Relaxed surfaces of ZnSiAs2 (P-4m2)

Miller indices refer to the conventional cell with roughly a = 3.9 Å, c = 5.6 Å. A slab's termination, or an adsorbate's site, needn't be the most stable one. Unless it was free, the lattice is the bulk crystal's, which may come from another functional.

A (001) slab (12 As, 6 Si and 6 Zn atoms), relaxed in r2SCAN:
24
Lattice="5.4993 0 0 0 5.4993 0 0 0 30.9445" pbc="T T F"
Zn 0 0 7.993
As 1.6 1.6 8.338
As 3.9 3.9 8.338
Si 2.75 0 9.791
Si 0 2.75 9.791
As 4.14 1.359 11.204
As 1.359 4.14 11.204
Zn 2.75 2.75 12.613
Zn 0 0 12.663
As 1.383 1.383 14.075
As 4.117 4.117 14.075
Si 2.75 0 15.472
Si 0 2.75 15.472
As 4.132 1.367 16.869
As 1.367 4.132 16.869
Zn 0 0 18.332
Zn 2.75 2.75 18.282
As 1.391 1.391 19.74
As 4.108 4.108 19.74
Si 2.75 0 21.154
Si 0 2.75 21.154
As 4.349 1.15 22.607
As 1.15 4.349 22.607
Zn 2.75 2.75 22.952

A (001) slab (6 As, 3 Si and 3 Zn atoms), relaxed in r2SCAN with the first 4 atoms held:
12
Lattice="3.8886 0 0 0 3.8886 0 0 0 29.507" pbc="T T F"
As 0 1.944 12.638
Si 1.944 1.944 14.035
As 1.944 0 15.431
Zn 0 0 16.869
As 0 1.944 6.892
Si 1.944 1.944 8.326
As 1.944 0 9.76
Zn 0 0 11.18
As 0 1.944 18.333
Si 1.944 1.944 19.719
As 1.944 0 21.154
Zn 0 0 22.58

A (112) slab (14 As, 7 Si and 7 Zn atoms), relaxed in r2SCAN:
28
Lattice="5.4993 0 0 0 7.8975 0 0 0 25.8093" pbc="T T F"
As 4.212 2.051 6.652
As 3.912 6.21 6.885
Zn 5.153 4.161 7.357
Si 5.185 0.197 7.506
Zn 2.909 2.175 8.776
As 1.49 0.191 8.981
As 1.44 4.138 8.956
Si 2.798 6.084 8.98
As 4.151 2.255 10.914
Si 0.084 4.168 10.944
As 4.214 6.135 10.918
Zn 0.034 0.277 10.951
As 1.449 0.315 12.905
Si 2.815 2.273 12.905
As 1.449 4.231 12.904
Zn 2.836 6.222 12.905
Si 0.084 0.378 14.865
As 4.151 2.29 14.895
Zn 0.034 4.269 14.858
As 4.214 6.308 14.891
As 1.49 4.355 16.829
Si 2.798 6.359 16.829
As 1.44 0.408 16.853
Zn 2.909 2.371 17.034
Si 5.185 4.349 18.303
Zn 5.153 0.385 18.452
As 3.912 6.234 18.925
As 4.212 2.494 19.157

A (210) slab (28 As, 14 Si and 14 Zn atoms), relaxed in r2SCAN:
56
Lattice="8.6951 0 0 0 11.3364 0 0 0 26.1132" pbc="T T F"
As 2.383 10.434 7.036
As 3.841 1.025 7.669
As 4.087 7.119 7.656
Si 6.252 7.802 7.736
Zn 0.317 10.891 8.09
Zn 7.97 6.12 8.16
As 6.948 4.015 8.446
Si 2.747 8.767 8.739
As 6.923 9.883 8.738
Si 2.645 2.285 9.159
Zn 5.3 5.582 9.365
Zn 5.19 0.1 9.537
As 0.921 7.305 9.483
As 0.566 1.461 9.603
Si 7.701 3.065 10.424
As 3.463 4.177 10.361
Si 7.853 8.567 10.527
As 3.573 9.956 10.585
Zn 1.728 5.722 11.191
Zn 1.744 0.039 11.312
As 6.056 1.541 11.282
As 6.074 7.105 11.273
Si 4.315 2.869 12.196
As 0.003 4.306 12.17
Si 4.395 8.521 12.246
As 8.693 9.974 12.241
Zn 6.921 0.099 13.044
As 2.623 7.121 13.022
As 2.594 1.453 13.091
Zn 6.991 5.768 13.069
Si 0.822 2.853 13.868
As 5.219 4.306 13.872
Si 0.902 8.537 13.917
As 5.214 9.974 13.944
As 7.838 1.437 14.84
Zn 3.473 5.707 14.801
As 7.856 7.21 14.832
Zn 3.489 0.054 14.922
As 1.644 4.288 15.528
Si 6.06 2.899 15.586
Si 6.212 8.733 15.69
As 1.754 9.845 15.752
As 4.651 7.13 16.51
As 4.296 1.636 16.631
Zn 0.027 5.768 16.576
Zn 8.612 11.25 16.748
Si 2.572 7.954 16.954
Si 2.47 3.099 17.374
As 6.99 4.215 17.375
As 6.964 9.683 17.668
Zn 5.942 0.452 17.953
Zn 4.9 5.223 18.023
Si 7.66 2.134 18.377
As 1.376 6.693 18.444
As 1.131 1.451 18.457
As 2.834 4.765 19.077

A (100) slab (8 As, 4 Si and 4 Zn atoms), relaxed in r2SCAN with the first 8 atoms held:
16
Lattice="3.8886 0 0 0 5.6682 0 0 0 27.5501" pbc="T T F"
Si 1.944 2.834 10.859
As 0 4.231 10.859
Zn 0 0 12.803
As 1.944 1.438 12.803
Si 1.944 2.834 14.747
As 0 4.231 14.747
Zn 0 0 16.691
As 1.944 1.438 16.691
As 0 4.258 6.598
Si 1.944 3.296 7.524
Zn 0 5.585 8.803
As 1.944 1.436 8.931
As 0 4.202 18.647
Si 1.944 2.795 18.68
Zn 0 0.367 20.163
As 1.944 1.701 20.722
